Relaxed structures: amorphous SiO2/HfO2 with an oxide layer of 75% Lu and 25% Ce

Each slab has the added oxide between SiO2 below and HfO2 above. Learned potentials melted, quenched and relaxed it. DFT then relaxed only its middle, for up to 12 steps.

A slab (Ce2Hf24Lu6O109Si24), relaxed in r2SCAN:
165
Lattice="10.5 0 0 0 10.5 0 0 0 29" pbc="T T F"
O 8.519 3.264 5.224
O 7.074 5.351 5.153
O 4.987 6.878 5.313
O 9.658 9.838 5.345
O 0.181 1.954 5.492
O 0.359 4.674 5.505
O 10.15 7.222 5.516
O 5.812 2.971 5.591
O 3.707 4.437 5.628
O 2.232 6.563 5.583
O 7.643 7.976 5.594
Si 7.146 3.866 5.822
Si 6.57 6.749 5.803
Si 9.993 3.36 5.916
Si 3.713 6.039 5.976
Si 9.18 8.419 6.02
Si 0.029 0.477 6.144
Si 0.732 6.16 6.084
O 3.584 1.677 6.236
Si 4.358 3.107 6.325
O 1.559 10.446 6.352
Si 2.772 0.63 7.195
O 7.267 3.893 7.446
O 6.54 6.491 7.392
O 9.819 3.483 7.527
O 9.779 0.637 7.589
O 3.912 6.239 7.58
O 9.44 8.628 7.639
O 0.684 6.24 7.714
O 3.672 9.899 7.796
O 4.418 3.445 7.895
O 2.139 1.494 8.423
Si 8.556 4.02 8.401
Si 5.299 6.483 8.404
O 8.817 5.601 8.724
Si 9.726 9.904 8.665
O 6.182 9.963 8.829
Si 10.282 6.124 9.047
Si 4.652 9.423 9.034
O 4.846 7.831 9.142
Si 4.297 4.058 9.415
O 5.468 5.232 9.433
O 0.648 10.127 9.508
Si 1.365 1.079 9.788
O 2.933 4.749 9.819
O 8.64 10.244 9.781
O 8.557 3.321 9.851
O 0.233 7.357 9.924
O 0.31 4.783 9.954
Si 7.188 9.645 10.075
O 0.238 2.11 10.277
O 7.43 8.062 10.333
O 4.49 2.871 10.563
Si 10.01 3.489 10.588
O 4.236 9.759 10.58
Lu 1.948 6.311 10.713
O 2.424 1.177 10.999
O 6.625 10.383 11.394
Si 3.592 2.074 11.675
O 8.704 6.089 11.681
Si 7.61 7.27 11.752
Si 5.105 10.1 11.954
O 6.26 6.556 12.137
O 9.895 3.836 12.161
O 3.142 6.97 12.263
O 4.543 1.031 12.476
O 0.595 6.218 12.495
Si 9.734 5.381 12.697
O 2.903 3.053 12.805
O 8.172 8.416 12.857
O 1.171 9.066 12.931
O 5.264 8.979 13.113
Lu 9.833 9.883 13.062
O 9.108 1.35 13.278
Lu 4.759 6.347 13.479
Hf 1.798 7.428 13.706
O 2.091 5.226 14.236
O 9.281 5.259 14.243
Si 2.773 3.762 14.256
Hf 6.8 8.809 14.534
O 4.33 4.216 14.628
Ce 8.016 2.17 14.715
O 6.71 0.427 14.809
O 6.27 6.871 14.943
O 3.449 7.515 14.902
O 10.333 10.11 15.142
O 6.807 4.271 15.23
O 3.403 0.709 15.39
O 1.791 3.122 15.41
O 0.617 7.097 15.465
O 8.428 7.981 15.644
Hf 7.958 5.915 15.775
Si 5.331 4.123 15.982
Hf 0.923 5.14 16.003
O 5.676 9.099 16.122
Lu 1.551 0.92 16.167
Hf 5.095 0.599 16.303
Hf 10.198 8.674 16.441
O 5.33 2.614 16.488
O 8.772 1.612 16.558
O 9.656 4.77 16.787
Ce 4.204 7.71 16.872
O 4.886 5.291 17.017
O 1.501 9.379 17.114
O 1.923 5.628 17.544
O 7.419 5.515 17.611
O 4.129 9.978 17.759
O 9.325 9.714 17.991
O 6.448 0.705 18.056
O 1.788 1.317 18.272
Hf 8.397 0.996 18.41
O 9.359 7.026 18.578
O 3.127 7.826 18.737
O 5.809 7.889 18.713
Hf 9.081 4.969 18.822
O 9.355 2.696 19.006
Hf 2.174 9.728 19.012
Lu 5.781 5.788 19.158
Hf 5.632 9.759 19.295
Hf 2.082 6.263 19.489
O 0.916 8.104 19.73
Hf 9.494 8.607 19.728
Lu 0.813 2.226 19.863
O 0.471 4.905 19.901
O 0.363 0.023 20.013
O 7.523 5.001 20.048
O 3.791 5.32 19.953
O 7.658 10.007 19.971
O 3.86 10.227 20.108
O 2.191 1.274 21.653
O 5.697 1.27 21.653
O 9.194 1.273 21.656
O 2.191 6.524 21.655
O 5.696 6.521 21.65
O 9.197 6.522 21.65
O 2.195 3.995 21.85
O 5.695 3.993 21.843
O 5.695 9.242 21.846
O 9.194 9.245 21.847
O 9.195 3.993 21.852
O 2.194 9.246 21.852
Hf 0.445 5.11 22.138
Hf 3.945 5.109 22.134
Hf 7.445 5.108 22.133
Hf 0.443 10.36 22.139
Hf 3.945 10.358 22.135
Hf 7.445 10.36 22.137
Hf 2.195 2.522 23.239
Hf 5.694 2.523 23.236
Hf 9.194 2.522 23.242
Hf 2.193 7.773 23.24
Hf 5.695 7.771 23.236
Hf 9.194 7.771 23.236
O 0.444 1.228 23.613
O 3.944 1.226 23.608
O 7.445 1.227 23.612
O 0.442 6.477 23.613
O 3.946 6.475 23.608
O 7.446 6.477 23.606
O 0.445 3.67 23.666
O 3.946 3.668 23.661
O 7.441 3.67 23.663
O 0.442 8.92 23.664
O 3.945 8.917 23.663
O 7.443 8.919 23.663

A slab (Ce2Hf24Lu6O109Si24), relaxed in r2SCAN:
165
Lattice="10.5 0 0 0 10.5 0 0 0 29" pbc="T T F"
O 1.726 0.815 5.216
O 8.563 4.352 5.27
O 8.873 7.211 5.35
O 9.904 9.843 5.338
O 4.494 1.259 5.415
O 7.326 1.817 5.54
O 9.898 2.016 5.575
O 2.766 3.223 5.598
O 5.592 3.574 5.822
Si 0.227 0.651 5.879
Si 2.967 1.622 5.909
Si 8.208 5.837 5.926
O 6.58 5.995 5.879
Si 8.563 2.838 5.956
Si 5.797 2.002 6.083
O 1.761 5.754 6.102
Si 9.53 8.482 6.165
Si 2.728 4.519 6.551
Si 5.654 4.928 6.687
O 0.451 7.987 6.719
O 4.114 5.325 6.813
Si 1.43 6.865 7.253
O 8.553 8.902 7.378
O 0.432 0.506 7.494
O 2.876 1.287 7.503
O 8.64 5.703 7.497
O 8.455 3.114 7.569
O 5.712 1.647 7.654
O 2.737 7.598 7.884
O 2.188 3.916 7.966
O 6.353 4.644 8.133
Si 7.969 4.474 8.344
Si 1.719 0.686 8.478
O 0.811 6.047 8.505
O 6.681 10.021 8.796
Si 8.082 9.222 8.876
Si 5.841 0.872 9.079
O 5.185 7.136 9.113
Si 1.787 4.936 9.169
Si 3.573 7.252 9.252
O 1.551 9.855 9.401
O 1.313 1.843 9.56
O 7.713 7.823 9.606
O 9.35 9.854 9.639
O 4.498 0.207 9.766
O 8.422 4.542 9.849
O 3.005 5.814 9.807
O 6.531 1.885 10.119
Si 6.312 7.418 10.286
O 3.341 8.341 10.429
Si 0.263 9.47 10.35
O 1.124 4.242 10.47
O 0.387 7.92 10.78
Si 4.359 9.545 10.93
Si 1.374 2.647 10.954
O 6.638 6.086 11.149
O 5.747 8.676 11.167
Si 7.846 4.997 11.307
Si 6.946 2.067 11.704
O 2.699 2.451 11.744
O 0.209 10.359 11.717
O 8.299 1.146 11.866
O 7.276 3.644 11.942
O 0.076 2.463 11.961
O 9.171 5.631 12.018
Ce 0.628 6.279 12.088
O 3.787 10.135 12.292
Si 9.818 1.051 12.357
O 5.822 1.586 12.702
Lu 3.888 1.985 13.404
O 1.364 7.588 13.612
O 3.847 4.162 13.73
Lu 2.985 9.032 13.907
O 9.921 1.002 13.969
O 1.141 4.904 14.005
O 7.685 6.569 14.205
O 8.686 3.98 14.337
O 2.133 0.357 14.442
Lu 10.434 3.016 14.657
Si 2.613 4.402 14.682
O 4.87 8.836 14.88
Si 8.269 5.333 15.043
O 2.176 2.925 15.282
O 4.771 1.504 15.425
Lu 6.189 7.176 15.552
Lu 0.922 6.901 15.679
O 2.815 5.566 15.831
O 7.305 8.993 15.822
Hf 5.752 10.359 15.817
Ce 0.576 10.46 15.761
O 2.237 8.708 15.994
O 9.558 5.738 16.091
O 7.119 5.218 16.219
O 9.992 8.674 16.169
O 9.86 1.994 16.493
Lu 3.523 2.066 17.123
O 4.599 10.17 17.412
O 7.105 0.349 17.529
O 4.719 3.897 17.474
Hf 8.366 8.907 17.543
O 4.385 7.193 17.584
O 1.987 0.281 17.67
O 7.011 7.243 17.666
O 2.114 3.679 17.792
O 1.764 6.956 17.775
Hf 3.351 5.337 17.911
Hf 8.306 5.564 17.92
Hf 3.065 8.794 17.879
Hf 8.571 1.775 18.037
O 7.647 3.564 18.055
O 9.648 10.35 18.241
O 9.375 7.425 18.531
O 10.086 5.059 18.895
O 4.778 1.865 19.027
Hf 5.887 3.611 19.164
Hf 5.794 0.117 19.263
Hf 0.801 0.343 19.312
O 10.053 2.077 19.346
Hf 0.908 3.59 19.322
Hf 0.573 6.889 19.334
Hf 5.734 7.227 19.291
O 4.729 5.409 19.471
O 4.522 8.905 19.547
O 1.655 8.872 19.571
O 7.182 8.976 19.61
O 7.241 5.523 19.703
O 7.222 1.736 19.777
O 2.03 1.873 19.825
O 2.023 5.377 19.78
O 0.8 0.139 21.396
O 6.049 0.14 21.402
O 0.803 3.639 21.395
O 6.053 3.639 21.401
O 0.801 7.14 21.396
O 6.05 7.141 21.401
O 3.328 0.14 21.595
O 8.578 0.141 21.599
O 3.332 3.64 21.594
O 8.58 3.641 21.598
O 3.329 7.139 21.595
O 8.578 7.143 21.599
Hf 2.217 1.89 21.879
Hf 7.467 1.891 21.887
Hf 2.219 5.388 21.88
Hf 7.468 5.391 21.885
Hf 2.216 8.889 21.88
Hf 7.465 8.891 21.888
Hf 4.8 0.139 22.986
Hf 10.054 0.14 22.983
Hf 4.803 3.639 22.985
Hf 10.056 3.64 22.983
Hf 4.801 7.138 22.985
Hf 10.054 7.14 22.982
O 0.849 1.891 23.35
O 3.656 1.891 23.408
O 6.098 1.889 23.358
O 8.909 1.891 23.411
O 0.85 5.388 23.35
O 3.657 5.39 23.409
O 6.098 5.389 23.355
O 8.91 5.393 23.41
O 0.849 8.89 23.353
O 3.656 8.89 23.407
O 6.097 8.89 23.36
O 8.909 8.892 23.412

A slab (Ce2Hf24Lu6O109Si24), relaxed in r2SCAN:
165
Lattice="10.5 0 0 0 10.5 0 0 0 29" pbc="T T F"
O 9.453 1.031 5.209
O 2.692 1.472 5.221
O 0.976 9.902 5.201
O 3.265 4.152 5.443
O 9.105 8.671 5.407
O 3.424 9.337 5.394
O 4.354 6.725 5.467
O 8.498 3.562 5.59
Si 9.963 10.041 5.72
O 0.69 3.065 5.839
Si 2.359 10.477 5.816
O 5.934 4.643 5.878
O 8.193 6.123 5.934
Si 9.647 2.476 6.003
Si 2.338 2.895 5.971
Si 4.397 5.188 6.082
Si 4.208 8.184 6.214
Si 7.524 4.675 6.318
Si 8.807 7.499 6.54
O 5.645 8.907 6.492
O 9.979 10.101 7.342
O 2.252 0.192 7.448
O 10.143 7.243 7.404
O 2.799 2.696 7.528
O 9.347 2.107 7.567
O 3.961 5.355 7.65
O 3.351 7.867 7.567
O 7.769 8.031 7.647
O 7.481 0.161 7.694
Si 6.704 9.219 7.677
O 7.533 4.379 7.905
Si 9.003 0.622 8.124
Si 2.952 1.328 8.392
Si 3.072 6.487 8.402
O 1.5 6.109 8.536
O 4.458 0.77 8.656
Si 0.034 6.725 8.861
O 5.907 9.194 9.1
O 9.332 5.735 9.327
Si 7.877 5.014 9.369
O 9.109 0.503 9.708
O 2.123 1.439 9.778
O 6.614 5.985 9.756
O 3.861 6.668 9.845
Si 5.275 0.007 9.856
O 0.253 7.841 9.994
O 6.523 1.009 10.253
O 10.329 2.795 10.33
Si 5.172 5.948 10.494
O 8.01 3.934 10.586
O 4.756 4.368 10.6
Si 7.938 0.549 10.829
Si 1.261 2.275 10.856
O 2.069 3.684 11.126
O 4.434 10.176 11.151
Si 9.152 3.132 11.403
O 7.81 9.574 11.419
Si 0.791 7.917 11.531
Si 3.624 3.799 11.62
O 2.125 8.786 11.778
O 8.499 1.668 11.909
O 5.355 6.713 11.981
O 1.158 1.404 12.225
O 1.184 6.466 12.151
O 4.033 2.409 12.312
O 7.94 7.159 12.414
O 10.115 8.659 12.362
Si 8.524 8.673 12.549
Lu 3.048 0.183 12.59
O 9.835 3.627 12.773
O 3.508 4.955 12.759
Si 6.604 6.534 13.09
Lu 3.101 7.217 13.079
Lu 1.323 4.648 13.526
O 6.704 4.999 13.569
O 8.264 9.437 13.927
Ce 9.914 1.479 14.122
Lu 5.006 3.485 14.072
O 3.263 9.125 14.103
O 6.413 7.327 14.511
O 6.332 1.937 14.62
O 2.072 6.254 14.695
O 1.063 0.647 14.881
O 2.854 3.632 14.851
O 3.862 1.234 15.171
O 0.355 3.161 15.164
O 5.658 9.963 15.6
Si 5.468 1.081 15.664
O 5.16 4.809 15.709
Hf 7.434 8.977 15.721
Hf 7.037 5.606 15.793
Hf 2.108 2.159 16.021
O 8.491 4.307 15.981
O 8.441 7.248 16.221
Ce 3.144 9.372 16.197
O 8.758 10.496 16.188
Lu 3.179 5.306 16.293
O 4.087 7.407 16.381
O 5.641 1.603 17.169
Hf 9.988 3.904 17.184
O 2.513 0.661 17.424
O 0.278 2.03 17.488
O 1.226 8.633 17.48
O 2.402 3.487 17.568
O 0.663 5.528 17.574
O 6.45 5.786 17.714
O 6.554 8.577 17.684
Lu 9.949 7.372 17.794
Hf 9.493 0.55 17.933
Hf 4.979 7.284 18.193
O 8.062 1.553 18.539
O 3.543 5.834 18.536
O 3.743 8.834 18.68
O 8.951 4.282 18.758
O 9.256 9.279 18.785
Hf 6.046 1.746 19.096
Hf 2.182 1.891 19.172
Hf 1.841 5.278 19.306
Hf 1.923 8.909 19.34
O 4.035 1.874 19.364
Hf 7.418 5.26 19.437
O 8.573 6.951 19.358
Hf 7.463 8.731 19.494
O 1.051 0.178 19.759
O 1.04 7.098 19.808
O 1.119 3.531 19.894
O 6.245 3.623 19.877
O 6.07 7.119 19.941
O 6.261 10.409 19.915
O 2.174 8.814 21.548
O 2.175 1.815 21.552
O 7.426 1.814 21.554
O 2.175 5.309 21.55
O 7.424 5.311 21.555
O 7.423 8.812 21.553
O 4.897 1.81 21.742
O 10.147 1.817 21.749
O 4.897 5.307 21.747
O 10.145 5.313 21.746
O 4.896 8.808 21.745
O 10.146 8.814 21.748
Hf 0.761 0.065 22.035
Hf 6.012 0.06 22.035
Hf 0.765 3.565 22.037
Hf 6.015 3.559 22.035
Hf 0.76 7.063 22.032
Hf 6.011 7.059 22.036
Hf 3.429 1.808 23.136
Hf 8.678 1.814 23.14
Hf 3.426 5.306 23.136
Hf 8.677 5.311 23.139
Hf 3.424 8.808 23.133
Hf 8.674 8.812 23.138
O 2.131 0.06 23.508
O 7.381 0.062 23.51
O 2.134 3.563 23.512
O 7.383 3.562 23.512
O 2.13 7.064 23.503
O 7.379 7.065 23.511
O 4.573 0.059 23.557
O 9.823 0.064 23.56
O 4.576 3.555 23.561
O 9.826 3.565 23.565
O 4.571 7.057 23.56
O 9.822 7.061 23.561

A slab (Ce2Hf24Lu6O109Si24), relaxed in r2SCAN:
165
Lattice="10.5 0 0 0 10.5 0 0 0 29" pbc="T T F"
O 9.097 1.572 5.233
O 8.231 4.339 5.321
O 7.171 6.848 5.323
O 8.261 9.441 5.378
O 0.413 10.182 5.622
Si 9.341 0.075 5.884
Si 8.939 3.014 6.025
O 5.529 4.785 5.993
Si 7.1 5.345 6.003
Si 7.196 8.347 6.011
O 5.653 8.899 6.029
O 3.192 10.084 5.974
O 5.599 0.946 6.207
O 2.897 3.779 6.446
O 10.487 3.394 6.536
Si 4.717 10.113 6.594
Si 1.708 10.411 6.606
O 1.726 1.472 7.044
O 7.702 2.66 7.048
Si 1.526 3.075 7.11
Si 4.393 4.19 7.052
Si 6.295 1.896 7.345
O 9.164 0.213 7.502
O 7.702 8.119 7.54
O 7.541 5.536 7.563
O 5.116 2.912 7.748
O 1.435 9.415 7.862
O 4.487 10.1 8.203
O 4.138 5.215 8.284
O 6.744 0.899 8.537
Si 7.386 6.855 8.507
O 1.603 3.578 8.643
Si 8.28 0.438 8.822
O 5.848 6.997 9.006
Si 1.571 9.136 9.441
O 8.949 1.737 9.47
Si 4.924 5.814 9.604
O 8.316 7.108 9.823
O 1.333 7.57 9.822
O 8.179 9.694 9.806
Si 4.293 10.324 9.766
O 4.038 1.365 10.13
O 2.991 9.429 10.121
Si 1.226 3.615 10.24
O 0.549 10.181 10.157
O 5.911 4.9 10.544
O 3.778 6.527 10.468
O 10.182 3.495 10.727
O 1.627 5.093 10.72
O 5.478 9.749 10.658
Si 2.204 6.579 10.785
Si 8.249 8.422 10.784
Si 9.037 2.379 10.929
O 1.934 2.441 11.081
O 7.7 3.11 11.45
Si 3.354 1.791 11.556
Si 10.416 10.208 11.637
O 9.565 8.756 11.698
O 9.422 1.037 11.846
Si 6.98 4.561 11.781
O 7.152 8.491 11.99
O 8.058 5.679 12.116
O 4.218 3.001 12.169
Si 5.78 9.428 12.204
O 2.086 7.073 12.336
O 3.31 0.592 12.589
O 4.733 8.523 12.992
O 0.714 10.108 12.98
O 6.29 0.233 13.055
O 6.116 4.333 13.185
Si 4.588 3.802 13.499
O 3.522 5.013 13.613
Lu 2.647 9.328 13.61
Si 2.381 6.172 13.74
Lu 9.387 6.159 13.692
Ce 8.456 9.919 13.993
O 0.95 5.494 14.055
O 8.998 8.016 14.625
O 2.9 7.348 14.68
O 4.832 2.843 14.83
O 8.79 4.602 14.822
Hf 5.654 0.705 15.119
Ce 5.357 7.658 15.262
O 6.751 9.494 15.259
O 4.109 9.812 15.294
O 7.375 1.653 15.525
O 1.442 9.652 15.5
O 1.891 2.733 15.565
Lu 7 3.928 15.591
O 5.622 5.685 15.582
O 9.55 10.46 15.657
Lu 0.324 4.281 15.862
Hf 0.837 1.088 16.088
O 9.808 2.485 16.287
O 10.048 6.287 16.544
Lu 9.891 8.459 16.806
Lu 3.624 2.591 16.889
Hf 2.888 9.208 16.894
O 4.066 7.536 16.998
O 5.251 1.122 17.074
O 2.456 0.771 17.249
Hf 8.634 1.108 17.31
O 6.499 7.538 17.542
O 6.561 4.504 17.613
O 1.264 4.625 17.82
O 1.365 8.086 17.758
O 8.219 9.695 17.856
O 0.104 0.777 17.998
O 3.901 4.339 18.004
Hf 5.126 6.035 18.061
O 7.441 2.021 18.531
Hf 10.22 5.87 18.487
O 9.21 7.55 18.833
O 3.4 9.522 18.854
O 9.146 4.362 18.953
Hf 5.581 1.123 19.139
O 3.684 1.851 19.11
Hf 7.375 8.286 19.12
Hf 1.851 0.913 19.355
Hf 7.286 4.128 19.426
Hf 2.445 4.516 19.44
O 3.613 6.382 19.455
Hf 2.318 8.007 19.578
O 6.405 6.093 19.759
O 1.289 2.782 19.913
O 6.163 9.8 19.861
O 1.105 6.177 19.956
O 1.085 9.659 20.045
O 5.856 2.868 20.087
O 2.236 0.975 21.605
O 7.488 0.983 21.612
O 2.238 4.479 21.606
O 7.488 4.473 21.612
O 2.237 7.977 21.61
O 7.487 7.977 21.611
O 4.96 0.978 21.801
O 10.209 0.977 21.8
O 4.96 4.476 21.804
O 10.21 4.478 21.803
O 4.961 7.976 21.805
O 10.209 7.978 21.804
Hf 0.824 2.728 22.087
Hf 6.078 2.727 22.097
Hf 0.826 6.228 22.093
Hf 6.074 6.226 22.094
Hf 0.825 9.727 22.091
Hf 6.075 9.729 22.092
Hf 3.488 0.976 23.19
Hf 8.741 0.977 23.195
Hf 3.488 4.475 23.193
Hf 8.74 4.476 23.196
Hf 3.489 7.976 23.194
Hf 8.739 7.977 23.195
O 2.194 2.728 23.56
O 4.636 2.725 23.619
O 7.445 2.73 23.575
O 9.889 2.726 23.616
O 2.194 6.227 23.567
O 4.636 6.225 23.619
O 7.445 6.228 23.567
O 9.887 6.227 23.618
O 2.194 9.731 23.565
O 4.635 9.726 23.616
O 7.445 9.731 23.565
O 9.887 9.727 23.619

A slab (Ce2Hf24Lu6O109Si24), relaxed in r2SCAN:
165
Lattice="10.5 0 0 0 10.5 0 0 0 29" pbc="T T F"
O 8.393 4.509 5.045
O 8.244 7.063 5.035
O 7.973 9.884 5.12
O 0.347 5.81 5.256
O 7.394 2.097 5.387
O 5.726 4.216 5.52
O 3.001 4.612 5.549
Si 9.213 5.822 5.572
O 9.852 1.128 5.723
Si 7.237 3.66 5.824
Si 8.248 0.815 5.896
Si 8.273 8.459 5.877
O 0.649 3.451 5.967
Si 1.443 4.853 6.06
O 4.195 2.248 6.156
Si 4.308 3.884 6.244
O 9.821 8.393 6.313
Si 0.405 1.994 6.604
O 1.873 1.411 6.854
O 1.326 9.439 7.123
Si 3.43 1.327 7.244
O 9.158 5.789 7.198
O 7.431 8.527 7.292
O 3.8 10.243 7.348
O 7.784 0.582 7.45
O 7.485 3.846 7.437
O 1.698 5.361 7.59
Si 0.031 8.687 7.716
O 4.382 4.26 7.847
O 3.086 7.684 7.911
O 10.147 2.132 7.999
Si 2.68 9.255 7.971
Si 8.338 4.94 8.295
Si 7.905 9.722 8.331
Si 1.965 6.646 8.529
O 0.535 7.417 8.586
O 3.798 1.893 8.716
O 9.495 9.501 8.66
Si 4.632 3.194 9.074
O 7.365 5.935 9.088
O 6.066 2.478 9.282
O 9.33 4.184 9.336
Si 9.753 2.612 9.497
O 2.507 9.733 9.542
O 6.931 10.223 9.589
O 8.481 1.695 9.745
O 2.508 6.087 9.92
Si 6.982 1.337 10.005
O 4.049 3.907 10.413
O 5.105 6.282 10.357
Si 6.692 5.975 10.545
Si 3.758 5.491 10.728
O 0.118 2.253 10.804
Si 2.195 10.046 11.097
O 6.886 4.483 11.179
O 7.354 7.234 11.333
O 0.65 9.656 11.453
O 6.775 1.741 11.584
O 2.354 1.03 11.757
O 3.085 9.041 12.073
Si 6.779 3.249 12.204
O 0.597 6.293 12.171
O 3.296 5.616 12.278
Hf 0.106 0.958 12.379
O 5.687 9.064 12.506
Si 6.581 7.694 12.694
O 8.832 0.164 12.802
Si 1.691 5.383 12.902
O 1.652 3.79 12.994
O 5.42 3.225 13.078
O 5.737 6.415 13.091
Si 4.242 9.4 13.182
Lu 3.284 2.441 13.284
O 8.003 3.592 13.301
Lu 0.856 8.084 13.308
O 4.226 0.343 13.909
O 7.577 8.076 13.898
O 0.961 10.245 13.958
O 10.153 2.068 14.217
O 1.978 6.316 14.252
Lu 4.167 6.225 14.395
O 3.936 8.38 14.434
Si 8.883 2.987 14.591
Ce 7.911 10.282 14.634
O 9.884 7.863 14.809
O 3.906 4.156 14.896
Lu 6.062 3.638 15.068
O 2.319 2.063 15.225
O 7.694 2.088 15.258
Ce 8.451 6.697 15.526
O 9.231 4.236 15.605
Hf 0.889 0.703 15.702
O 6.159 5.664 15.732
O 6.402 9.694 15.992
Lu 4.177 9.823 16.055
O 5.058 2.305 16.317
O 9.462 10.489 16.304
Hf 3.128 3.362 16.561
O 2.222 10.242 16.836
O 9.773 6.412 17.229
O 0.565 1.621 17.53
O 1.571 4.276 17.531
O 7.327 7.496 17.54
Hf 10.137 4.405 17.607
O 4.629 7.846 17.592
O 4.217 4.712 17.689
Hf 5.705 6.051 17.787
O 4.743 10.464 18.026
O 7.247 0.752 18.134
Hf 5.459 1.746 18.148
Hf 9.3 0.629 18.213
O 7.56 5.179 18.246
Hf 6.555 9.306 18.221
O 3.429 2.284 18.377
O 8.992 2.792 18.407
Hf 2.035 0.726 18.845
O 8.564 9.17 18.858
Hf 8.826 7.081 19.035
O 9.914 5.272 19.436
O 0.257 10.352 19.43
Hf 3.772 7.888 19.535
O 6.214 2.802 19.647
Lu 2.76 4.193 19.616
Hf 7.946 3.907 19.681
O 5.315 6.205 19.717
O 2.675 9.482 19.653
O 1.503 2.36 20.04
O 2.317 6.376 20.032
O 5.74 9.053 19.994
O 7.746 6.641 20.748
O 9.977 7.769 20.833
O 9.288 3.6 21.179
O 4.267 4.191 21.304
O 6.898 0.81 21.413
O 9.605 0.914 21.442
O 6.795 4.257 21.423
O 4.334 7.661 21.428
Hf 0.192 9.721 21.378
O 4.284 0.812 21.464
O 1.513 4.284 21.647
Hf 0.843 6.28 21.63
Hf 5.774 2.538 21.8
Hf 5.88 6.071 21.83
Hf 0.442 2.482 21.907
O 1.585 0.625 21.971
Hf 5.681 9.751 22.143
O 1.606 8.229 22.177
Hf 8.456 7.493 22.501
O 6.48 8.019 22.632
Hf 8.367 4.185 22.825
O 9.759 5.917 22.837
Hf 3.06 4.287 22.949
O 9.194 9.392 22.94
Hf 8.234 0.871 22.978
Hf 3.16 1.007 23.111
Hf 3.3 7.634 23.087
O 4.407 2.608 23.34
O 7.128 2.623 23.308
O 4.486 5.899 23.349
O 7.329 5.859 23.327
O 2.031 6.042 23.391
O 9.603 2.541 23.459
O 1.929 2.617 23.512
O 3.861 9.588 23.535
O 6.618 10.428 23.718
